Relaxed surfaces of ErGa6 (P4/nbm)

Miller indices refer to the conventional cell with roughly a = 5.9 Å, c = 7.5 Å. A slab's termination, or an adsorbate's site, needn't be the most stable one. Unless it was free, the lattice is the bulk crystal's, which may come from another functional.

A (100) slab (8 Er and 48 Ga atoms), relaxed in r2SCAN with the first 22 atoms held:
56
Lattice="5.8996 0 0 0 14.9279 0 0 0 27.0792" pbc="T T F"
Ga 2.533 2.623 11.648
Ga 0.417 4.841 11.648
Ga 2.533 10.087 11.648
Ga 0.417 12.304 11.648
Ga 5.483 2.623 12.482
Ga 3.367 4.841 12.482
Ga 5.483 10.087 12.482
Ga 3.367 12.304 12.482
Er 4.425 0 13.54
Ga 1.475 1.208 13.54
Ga 1.475 6.256 13.54
Er 4.425 7.464 13.54
Ga 1.475 8.672 13.54
Ga 1.475 13.72 13.54
Ga 3.367 2.623 14.598
Ga 5.483 4.841 14.598
Ga 3.367 10.087 14.598
Ga 5.483 12.304 14.598
Ga 0.417 2.623 15.431
Ga 2.533 4.841 15.431
Ga 0.417 10.087 15.431
Ga 2.533 12.304 15.431
Ga 1.599 6.296 7.661
Ga 1.351 8.632 7.661
Er 4.425 7.464 7.929
Ga 3.264 4.748 8.615
Ga 5.586 10.18 8.615
Ga 5.846 4.947 8.847
Ga 3.003 9.981 8.847
Ga 2.77 2.331 9.003
Ga 0.18 12.597 9.003
Ga 0.336 2.63 9.567
Ga 2.614 12.297 9.567
Ga 4.45 1.202 10.521
Ga 4.399 13.726 10.521
Er 1.475 0 10.588
Ga 4.298 6.239 10.616
Ga 4.552 8.689 10.616
Er 1.475 7.464 10.67
Er 1.475 0 16.409
Ga 4.298 1.225 16.463
Er 1.475 7.464 16.491
Ga 4.552 13.703 16.463
Ga 4.45 6.262 16.558
Ga 4.399 8.666 16.558
Ga 0.336 4.833 17.512
Ga 2.614 10.094 17.512
Ga 2.77 5.133 18.076
Ga 0.18 9.795 18.076
Ga 5.846 2.517 18.232
Ga 3.003 12.411 18.232
Ga 3.264 2.716 18.464
Ga 5.586 12.212 18.464
Er 4.425 0 19.15
Ga 1.599 1.168 19.419
Ga 1.351 13.76 19.419

A (110) slab (6 Er and 36 Ga atoms), relaxed in r2SCAN with the first 14 atoms held:
42
Lattice="7.4639 0 0 0 8.3433 0 0 0 26.2987" pbc="T T F"
Ga 4.841 2.086 11.812
Ga 2.623 6.257 11.812
Ga 1.208 0 12.401
Ga 6.256 0 12.401
Ga 1.208 4.172 12.401
Ga 6.256 4.172 12.401
Ga 2.623 2.086 12.991
Ga 4.841 6.257 12.991
Ga 4.841 0.59 14.487
Er 0 2.086 14.487
Ga 4.841 3.582 14.487
Ga 2.623 4.761 14.487
Er 0 6.257 14.487
Ga 2.623 7.754 14.487
Ga 6.266 0.006 8.033
Ga 1.198 4.177 8.033
Ga 6.266 4.166 8.033
Ga 1.198 8.338 8.033
Ga 2.506 2.086 8.077
Ga 4.958 6.257 8.077
Ga 4.936 2.086 8.313
Ga 2.528 6.257 8.313
Ga 2.505 0.148 10.224
Er 7.455 2.086 10.228
Ga 2.505 4.023 10.224
Ga 4.959 4.32 10.224
Er 0.009 6.257 10.228
Ga 4.959 8.195 10.224
Ga 2.528 2.086 16.256
Ga 4.936 6.257 16.256
Ga 6.238 0.096 16.535
Ga 6.238 4.075 16.535
Ga 1.226 4.268 16.535
Ga 1.226 8.247 16.535
Ga 4.575 2.086 17.653
Ga 2.889 6.257 17.653
Er 0.036 2.086 18.417
Er 7.428 6.257 18.417
Ga 2.408 0.266 18.889
Ga 2.408 3.906 18.889
Ga 5.055 4.438 18.889
Ga 5.055 8.077 18.889

A (212) slab (10 Er and 60 Ga atoms), relaxed in r2SCAN with the first 22 atoms held:
70
Lattice="9.514 0 0 -3.6583 12.6745 0 0 0 25.7346" pbc="T T F"
Ga 2.685 12.55 10.998
Ga 6.253 9.461 11.201
Er 1.283 5.176 11.252
Ga 0.335 2.156 11.632
Ga 0.401 11.787 11.949
Er -0.546 8.767 12.329
Ga 3.997 4.482 12.38
Ga 7.565 1.393 12.582
Ga -1.494 5.747 12.709
Ga 2.168 10.043 12.684
Ga 4.514 1.497 12.848
Ga 5.736 6.954 12.887
Ga 2.23 2.703 13.026
Ga 4.424 11.082 13.051
Ga 2.685 7.058 13.152
Ga 6.253 3.969 13.355
Er -2.376 12.358 13.406
Ga 6.191 9.339 13.786
Ga 0.401 6.294 14.103
Er -0.546 3.275 14.483
Ga 0.339 11.664 14.534
Ga 3.907 8.575 14.737
Ga 3.684 9.927 7.412
Ga 1.399 5.05 7.935
Ga 5.81 8.579 8.108
Ga -1.235 4.948 8.222
Er 3.224 7.22 8.2
Ga 7.609 2.24 8.477
Ga 0.676 0.391 8.583
Ga 5.486 0.852 8.552
Ga 4.134 12.101 8.636
Ga 5.845 6.036 8.765
Ga -1.456 9.148 8.998
Ga 0.506 2.953 9.12
Ga 0.402 7.42 9.142
Er 1.342 10.55 9.233
Ga 3.776 4.492 9.461
Ga 4.096 9.551 10.021
Er 3.062 1.532 10.227
Ga 5.682 2.802 10.384
Ga -1.815 6.746 10.383
Ga -1.489 11.309 10.351
Ga 4.273 6.74 10.906
Ga 2.074 8.173 10.895
Ga 5.577 12.235 10.932
Ga 7.939 3.812 10.967
Ga 8.177 0.278 14.84
Ga 5.977 1.711 14.829
Ga 2.311 4.639 14.768
Ga 1.015 8.89 14.802
Ga 2.552 1.704 15.352
Ga 4.568 5.648 15.35
Ga -1.433 9.816 15.384
Er 7.188 6.919 15.507
Ga 2.496 11.575 15.713
Ga 6.474 3.959 16.273
Er 5.25 10.576 16.502
Ga 0.334 1.031 16.593
Ga 0.23 5.498 16.614
Ga -1.466 11.977 16.736
Ga 4.405 2.415 16.969
Ga 2.458 9.024 17.098
Ga 4.764 7.599 17.182
Ga 0.061 8.06 17.152
Ga 2.641 6.211 17.257
Er 7.026 1.231 17.534
Ga 1.971 3.503 17.513
Ga 0.782 12.546 17.627
Ga -0.663 3.401 17.8
Ga 2.908 11.198 18.323
